Relaxed structures from a DFT study of La on Si's site in a stack of amorphous SiO2 between Ru(0001) electrodes with 1.1 more O per nm²

They can include metastable forms and reference structures, such as a clean host or a free molecule. Learned potentials proposed many of the starting structures, and made any amorphous part.

A periodic cell (LaO74Ru75Si35), relaxed in HSE06:
185
Lattice="9.7515 0 0 0.3751 9.7442 0 0.5397 -0.2174 29.5115" pbc="T T T"
Ru 2.225 1.041 0.143
Ru 4.872 1.724 0.123
Ru 0.336 3.044 0.15
Ru 8.266 4.889 0.137
Ru 9.406 0.337 0.199
Ru 7.491 2.378 0.19
Ru 3.025 3.695 0.184
Ru 5.659 4.306 0.195
Ru 1.212 5.59 0.185
Ru 3.687 6.196 0.173
Ru 6.423 6.871 0.197
Ru 9.006 7.576 0.2
Ru 1.912 8.246 0.223
Ru 4.54 8.793 0.176
Ru 7.148 9.472 0.215
Ru 3.754 0.616 2.183
Ru 6.379 1.267 2.175
Ru 9.017 1.908 2.216
Ru 1.879 2.564 2.158
Ru 4.512 3.204 2.186
Ru 7.141 3.864 2.191
Ru 9.756 4.506 2.204
Ru 2.634 5.153 2.228
Ru 5.266 5.814 2.193
Ru 7.885 6.449 2.201
Ru 0.733 7.091 2.229
Ru 3.405 7.752 2.226
Ru 6.028 8.407 2.222
Ru 8.639 9.066 2.214
Ru 1.516 9.726 2.211
Ru 9.392 0.405 4.328
Ru 2.289 1.061 4.338
Ru 4.905 1.693 4.322
Ru 7.505 2.326 4.345
Ru 0.403 2.997 4.328
Ru 3.028 3.617 4.341
Ru 5.629 4.283 4.329
Ru 8.272 4.938 4.33
Ru 1.132 5.592 4.321
Ru 3.78 6.24 4.326
Ru 6.391 6.89 4.328
Ru 9.035 7.545 4.327
Ru 1.896 8.185 4.319
Ru 4.522 8.856 4.327
Ru 7.135 9.505 4.351
Ru 1.88 2.556 6.443
Ru 7.143 3.842 6.43
Ru 9.767 4.484 6.437
Ru 5.243 5.795 6.437
Ru 7.911 6.438 6.406
Ru 0.776 7.089 6.423
Ru 6 8.406 6.448
Ru 8.634 9.057 6.431
Ru 1.521 9.69 6.447
Ru 3.788 0.613 6.501
Ru 6.365 1.253 6.512
Ru 9.017 1.914 6.47
Ru 4.517 3.163 6.511
Ru 2.631 5.139 6.461
Ru 3.388 7.76 6.453
Ru 9.399 0.44 8.44
Ru 6.419 6.801 8.414
Ru 8.979 7.581 8.431
Ru 2.229 0.977 8.495
Ru 7.582 2.287 8.494
Ru 0.367 2.994 8.481
Ru 2.983 3.692 8.486
Ru 5.611 4.332 8.469
Ru 8.216 4.938 8.479
Ru 1.177 5.537 8.47
Ru 3.692 6.204 8.453
Ru 1.936 8.185 8.471
Ru 4.431 8.824 8.493
Ru 7.243 9.458 8.531
Ru 4.885 1.636 8.629
O 7.108 5.655 10.117
O 8.143 8.116 10.233
O 4.965 1.549 10.64
Si 7.804 6.773 11.108
O 9.194 6.141 11.681
Si 4.389 1.107 12.094
O 2.781 1.164 12.139
O 6.735 7.127 12.264
O 1.069 8.142 12.362
O 5.212 9.283 12.38
Si 0.557 6.692 12.749
O 4.164 6.84 12.925
La 0.902 0.488 12.967
O 1.813 5.649 12.955
Si 5.464 7.821 12.994
O 4.973 2.032 13.364
Si 3.228 5.802 13.764
O 4.068 4.43 14.01
O 9.428 6.808 14.129
O 8.12 4.352 14.447
O 0.571 2.73 14.608
Si 4.462 2.957 14.608
O 5.832 7.948 14.554
Si 8.684 5.797 15.108
O 1.365 0.415 15.175
O 2.802 6.401 15.22
O 3.129 2.345 15.252
Si 9.177 3.549 15.407
Si 1.649 1.904 15.628
O 5.486 3.001 15.914
O 9.754 4.966 16.03
O 7.551 6.523 15.954
Si 6.182 7.359 16
O 8.657 2.583 16.621
O 5.009 6.398 16.584
Si 3.4 6.679 16.681
O 6.409 8.641 16.92
O 1.353 2.489 17.133
O 3.255 8.236 17.114
Si 5.729 2.746 17.517
O 6.404 1.294 17.831
Si 9.682 2.696 17.919
O 2.666 5.832 17.873
O 6.691 3.836 18.226
Si 6.315 9.55 18.225
O 4.336 2.824 18.352
O 9.266 4.11 18.621
Si 3.512 8.73 18.633
O 4.42 -0.067 18.75
O 9.727 1.616 19.128
O 2.242 9.576 19.087
Si 7.784 4.497 19.201
O 7.377 6.07 19.25
O 7.143 8.797 19.385
Si 2.887 6.047 19.487
O 3.781 7.41 19.561
Si 3.765 3.107 19.834
Si 1.299 1.079 19.922
O 2.373 2.295 20.037
O 3.558 4.698 20.034
Si 7.595 7.432 20.105
O 9.181 7.55 20.282
O 1.653 6.342 20.48
O 7.822 3.921 20.729
O 4.824 2.709 21.017
Si 10.145 6.833 21.348
O 0.919 0.48 21.362
O 6.876 7.268 21.56
O 9.479 5.524 22.036
Si 8.544 4.208 22.145
O 10.322 7.953 22.504
O 3.612 1.062 22.556
Si 4.672 2.279 22.561
O 9.415 2.957 22.718
Si 1.324 9.373 22.731
Si 6.72 7.879 23.048
O 7.378 4.421 23.239
O 5.244 8.506 23.244
O 7.754 9.143 23.183
O 5.97 1.631 23.281
O 2.71 8.765 23.291
O 4.141 3.511 23.479
Si 4.067 9.543 23.56
O 0.532 0.73 23.862
Si 6.937 0.644 24.128
Si 9.513 2.133 24.122
O 6.934 6.759 24.204
Si 7.091 5.195 24.621
O 8.073 1.635 24.659
Si 4.238 4.072 24.994
O 3.794 0.432 25.053
O 10.102 3.094 25.299
O 5.754 4.553 25.279
O 3.292 5.335 25.267
O 6.314 -0.141 25.398
O 8.264 4.968 25.704
O 3.711 2.897 26.023
Si 9.612 4.295 26.323
O 0.949 5.507 26.344
Si 3.83 1.342 26.377
Si 2.489 5.957 26.533
O 2.735 7.579 26.491
Si 6.355 9.499 26.967
O 5.25 1.229 27.242
O 2.741 0.532 27.322
O 5.074 8.497 27.389
Si 3.358 8.592 27.624
O 7.688 9.161 27.742
O 9.399 3.72 27.834
O 3.025 5.354 27.962

A periodic cell (LaO74Ru75Si35), relaxed in HSE06:
185
Lattice="9.7515 0 0 0.3751 9.7442 0 0.5397 -0.2174 29.5115" pbc="T T T"
Ru 2.221 1.032 0.132
Ru 4.87 1.713 0.112
Ru 0.334 3.036 0.138
Ru 8.261 4.878 0.13
Ru 9.403 0.321 0.186
Ru 7.485 2.366 0.181
Ru 3.018 3.679 0.175
Ru 5.657 4.292 0.183
Ru 1.211 5.576 0.174
Ru 3.685 6.185 0.16
Ru 6.419 6.858 0.186
Ru 9.004 7.566 0.189
Ru 1.907 8.233 0.211
Ru 4.537 8.779 0.165
Ru 7.145 9.459 0.207
Ru 1.876 2.552 2.148
Ru 3.75 0.604 2.172
Ru 6.376 1.255 2.165
Ru 9.012 1.896 2.205
Ru 4.508 3.192 2.176
Ru 7.136 3.852 2.181
Ru 9.752 4.494 2.193
Ru 2.63 5.141 2.215
Ru 5.262 5.802 2.181
Ru 7.882 6.437 2.191
Ru 0.73 7.078 2.22
Ru 3.401 7.739 2.215
Ru 6.024 8.395 2.213
Ru 8.636 9.052 2.202
Ru 1.514 9.712 2.197
Ru 9.39 0.393 4.313
Ru 2.285 1.047 4.324
Ru 4.9 1.68 4.307
Ru 7.504 2.311 4.333
Ru 0.397 2.984 4.313
Ru 3.024 3.605 4.327
Ru 5.625 4.27 4.315
Ru 8.268 4.926 4.319
Ru 1.13 5.578 4.309
Ru 3.777 6.225 4.315
Ru 6.387 6.876 4.316
Ru 9.032 7.533 4.315
Ru 1.891 8.172 4.305
Ru 4.518 8.845 4.314
Ru 7.133 9.492 4.339
Ru 1.873 2.543 6.43
Ru 7.135 3.826 6.418
Ru 9.765 4.468 6.433
Ru 2.627 5.125 6.445
Ru 5.24 5.779 6.422
Ru 7.91 6.424 6.39
Ru 0.773 7.078 6.41
Ru 3.384 7.747 6.439
Ru 5.995 8.397 6.429
Ru 8.633 9.044 6.426
Ru 1.517 9.677 6.432
Ru 3.783 0.601 6.489
Ru 6.362 1.239 6.496
Ru 9.015 1.901 6.459
Ru 4.514 3.15 6.497
Ru 9.39 0.41 8.429
Ru 3.687 6.195 8.438
Ru 6.407 6.794 8.393
Ru 8.971 7.562 8.418
Ru 2.238 0.968 8.481
Ru 7.568 2.276 8.481
Ru 0.369 2.997 8.468
Ru 2.975 3.676 8.472
Ru 5.613 4.317 8.455
Ru 8.208 4.919 8.464
Ru 1.178 5.528 8.455
Ru 1.939 8.165 8.458
Ru 4.427 8.806 8.473
Ru 7.235 9.444 8.511
Ru 4.892 1.621 8.607
O 7.066 5.617 10.098
O 8.099 8.086 10.21
O 5.08 1.486 10.65
Si 7.739 6.752 11.076
O 9.094 6.12 11.72
Si 4.431 1.204 12.088
O 2.832 1.252 12.152
O 6.605 7.129 12.181
O 1.024 8.096 12.389
O 5.056 9.318 12.586
Si 10.204 6.675 12.778
O 1.726 5.635 13.032
O 4.015 6.954 13.012
Si 5.436 7.808 13.031
O 5.032 2.127 13.354
La 2.444 9.384 13.475
Si 3.136 5.801 13.824
O 4.02 4.473 14.08
O 9.341 6.814 14.165
O 8.105 4.344 14.516
Si 4.466 2.98 14.625
O 5.847 7.833 14.578
O 0.63 2.772 14.675
O 3.159 2.247 15.201
Si 8.66 5.785 15.174
O 2.75 6.489 15.261
Si 9.205 3.548 15.437
O 1.381 0.413 15.464
Si 1.651 1.953 15.69
O 5.47 3.04 15.936
O 9.766 4.984 16.063
O 7.542 6.493 16.066
Si 6.167 7.308 16.061
O 4.974 6.351 16.614
O 8.704 2.601 16.676
Si 3.379 6.682 16.739
O 6.332 8.631 16.931
O 1.424 2.61 17.188
O 3.289 8.246 17.151
Si 5.738 2.759 17.532
O 6.395 1.292 17.808
O 2.63 5.851 17.92
Si 9.736 2.758 17.955
O 6.715 3.835 18.238
Si 6.312 9.556 18.234
O 4.353 2.84 18.377
O 9.288 4.161 18.663
Si 3.523 8.748 18.677
O 4.433 -0.054 18.803
O 2.251 9.594 19.111
O 9.763 1.663 19.153
Si 7.792 4.514 19.22
O 7.365 6.082 19.26
O 7.173 8.803 19.369
Si 2.883 6.058 19.535
O 3.78 7.42 19.594
Si 3.786 3.119 19.86
Si 1.316 1.1 19.95
O 2.403 2.302 20.08
O 3.573 4.711 20.057
Si 7.604 7.442 20.111
O 9.19 7.541 20.297
O 1.663 6.347 20.542
O 7.815 3.936 20.745
O 4.854 2.728 21.035
O 0.917 0.489 21.38
Si 10.139 6.838 21.386
O 6.877 7.289 21.561
O 9.468 5.532 22.07
Si 8.535 4.212 22.164
O 3.63 1.063 22.546
O 10.309 7.968 22.533
Si 4.685 2.283 22.573
O 9.405 2.957 22.728
Si 1.322 9.383 22.748
Si 6.723 7.888 23.054
O 7.759 9.15 23.19
O 5.982 1.639 23.293
O 7.364 4.418 23.254
O 5.246 8.509 23.251
O 2.714 8.774 23.292
O 4.141 3.507 23.491
Si 4.072 9.55 23.56
O 0.541 0.741 23.879
Si 6.943 0.647 24.14
Si 9.513 2.14 24.135
O 6.936 6.764 24.205
Si 7.082 5.202 24.632
O 8.079 1.634 24.68
O 3.795 0.45 25.048
Si 4.229 4.077 25.003
O 10.105 3.109 25.301
O 5.741 4.571 25.292
O 3.271 5.335 25.256
O 6.309 -0.143 25.398
O 8.254 4.971 25.713
O 3.71 2.906 26.037
Si 9.608 4.305 26.325
O 0.936 5.525 26.344
Si 3.83 1.348 26.381
Si 2.479 5.966 26.525
O 2.732 7.587 26.477
Si 6.352 9.494 26.968
O 5.25 1.227 27.242
O 2.739 0.533 27.317
O 5.068 8.494 27.378
Si 3.353 8.593 27.618
O 7.687 9.149 27.734
O 9.401 3.718 27.831
O 3.02 5.36 27.948

A periodic cell (O74Ru75Si36), relaxed in HSE06:
185
Lattice="9.7515 0 0 0.3751 9.7442 0 0.5397 -0.2174 29.5115" pbc="T T T"
Ru 2.217 1.05 0.112
Ru 4.862 1.734 0.096
Ru 0.328 3.049 0.121
Ru 8.259 4.9 0.11
Ru 3.686 6.196 0.137
Ru 4.531 8.801 0.143
Ru 9.396 0.347 0.168
Ru 7.484 2.386 0.162
Ru 3.025 3.699 0.155
Ru 5.646 4.314 0.165
Ru 1.204 5.6 0.152
Ru 6.416 6.88 0.165
Ru 9 7.584 0.168
Ru 1.901 8.25 0.193
Ru 7.142 9.48 0.179
Ru 6.371 1.275 2.145
Ru 1.872 2.574 2.128
Ru 1.132 -0.008 2.181
Ru 3.746 0.623 2.15
Ru 9.011 1.917 2.182
Ru 4.505 3.215 2.154
Ru 7.132 3.874 2.164
Ru 9.749 4.516 2.172
Ru 2.629 5.162 2.194
Ru 5.259 5.822 2.16
Ru 7.878 6.459 2.168
Ru 0.725 7.101 2.2
Ru 3.401 7.76 2.196
Ru 6.018 8.417 2.192
Ru 8.631 9.073 2.182
Ru 9.386 0.416 4.293
Ru 2.279 1.071 4.299
Ru 4.901 1.703 4.29
Ru 7.501 2.337 4.309
Ru 0.393 3.009 4.295
Ru 3.022 3.629 4.305
Ru 5.621 4.297 4.298
Ru 8.266 4.953 4.301
Ru 1.127 5.603 4.285
Ru 3.779 6.248 4.296
Ru 6.387 6.897 4.297
Ru 9.027 7.554 4.298
Ru 1.89 8.194 4.282
Ru 4.516 8.863 4.301
Ru 7.124 9.519 4.316
Ru 1.14 -0.04 6.409
Ru 9.011 1.931 6.431
Ru 1.873 2.569 6.391
Ru 7.14 3.857 6.408
Ru 9.762 4.494 6.407
Ru 2.626 5.152 6.426
Ru 5.243 5.809 6.412
Ru 7.903 6.449 6.378
Ru 0.772 7.1 6.389
Ru 3.382 7.77 6.411
Ru 6.001 8.411 6.424
Ru 8.622 9.074 6.391
Ru 3.778 0.624 6.458
Ru 6.359 1.271 6.477
Ru 4.511 3.177 6.469
Ru 9.38 0.438 8.402
Ru 2.236 0.974 8.444
Ru 0.342 3.021 8.448
Ru 3.011 3.722 8.45
Ru 5.581 4.325 8.428
Ru 1.17 5.541 8.432
Ru 3.692 6.21 8.425
Ru 6.429 6.816 8.408
Ru 8.989 7.618 8.397
Ru 1.942 8.205 8.427
Ru 7.585 2.323 8.456
Ru 8.241 4.964 8.469
Ru 4.417 8.834 8.451
Ru 7.236 9.479 8.492
Ru 4.827 1.648 8.578
O 7.335 5.768 10.185
O 8.162 8.329 10.225
O 4.542 1.502 10.737
Si 7.952 6.972 11.075
O 9.441 6.596 11.71
Si 4.382 0.995 12.201
O 6.93 7.164 12.335
O 5.382 9.275 12.526
O 2.73 0.663 12.602
Si 0.662 6.834 12.939
O 1.332 8.37 12.938
O 1.917 5.811 13.012
O 4.299 6.874 12.973
Si 5.654 7.79 13.061
O 4.858 2.008 13.422
Si 2.102 9.611 13.473
Si 3.346 5.863 13.81
O 4.104 4.458 14.069
O 9.498 6.822 14.273
O 8.034 4.421 14.507
O 0.412 2.651 14.565
O 5.961 7.858 14.638
Si 4.421 2.968 14.65
O 1.431 0.363 14.945
O 3.019 2.397 15.209
Si 8.716 5.791 15.211
O 2.914 6.492 15.252
Si 9.059 3.501 15.391
Si 1.544 1.941 15.499
O 5.414 2.954 15.957
O 9.779 4.853 16.027
O 7.661 6.541 16.135
Si 6.268 7.349 16.119
O 8.539 2.539 16.603
O 5.077 6.398 16.69
Si 3.474 6.708 16.747
O 1.224 2.27 17.049
O 6.421 8.677 16.982
O 3.311 8.274 17.145
Si 5.682 2.742 17.57
O 6.391 1.314 17.909
Si 9.586 2.607 17.892
O 2.679 5.862 17.889
O 6.634 3.862 18.232
Si 6.319 9.566 18.306
O 4.27 2.816 18.36
O 9.221 4.042 18.575
Si 3.522 8.748 18.689
O 4.423 -0.048 18.825
O 9.669 1.556 19.117
O 2.228 9.577 19.09
Si 7.764 4.486 19.201
O 7.395 6.067 19.241
O 7.147 8.794 19.442
Si 2.881 6.055 19.519
O 3.789 7.412 19.586
Si 1.249 1.06 19.939
Si 3.71 3.094 19.854
O 2.299 2.302 20.028
O 3.527 4.689 20.042
Si 7.6 7.412 20.137
O 9.185 7.537 20.292
O 1.651 6.362 20.498
O 7.814 3.903 20.715
O 4.786 2.689 21.002
O 0.867 0.444 21.361
Si 10.132 6.82 21.376
O 6.872 7.218 21.572
O 9.477 5.489 22.018
Si 8.526 4.184 22.147
O 3.597 1.026 22.506
O 10.285 7.931 22.536
Si 4.646 2.252 22.555
O 9.387 2.924 22.699
Si 1.294 9.352 22.749
Si 6.698 7.858 23.055
O 5.958 1.61 23.244
O 7.353 4.418 23.218
O 5.216 8.478 23.206
O 7.73 9.125 23.155
O 2.692 8.743 23.26
O 4.109 3.485 23.456
Si 4.048 9.523 23.538
O 0.518 0.718 23.863
Si 6.913 0.623 24.113
Si 9.491 2.119 24.122
O 6.905 6.741 24.206
O 8.049 1.616 24.64
Si 7.063 5.174 24.617
O 3.775 0.445 25.004
Si 4.2 4.06 24.977
O 3.269 5.336 25.219
O 10.087 3.092 25.27
O 5.725 4.522 25.251
O 6.281 -0.175 25.359
O 8.243 4.945 25.679
O 3.662 2.89 25.992
Si 9.604 4.297 26.304
O 0.928 5.517 26.279
Si 3.804 1.335 26.352
O 2.72 7.586 26.436
Si 2.468 5.967 26.494
Si 6.331 9.49 26.944
O 5.235 1.229 27.181
O 2.714 0.523 27.275
O 5.049 8.494 27.346
Si 3.331 8.584 27.599
O 7.676 9.164 27.695
O 9.403 3.719 27.802
O 3.001 5.361 27.912
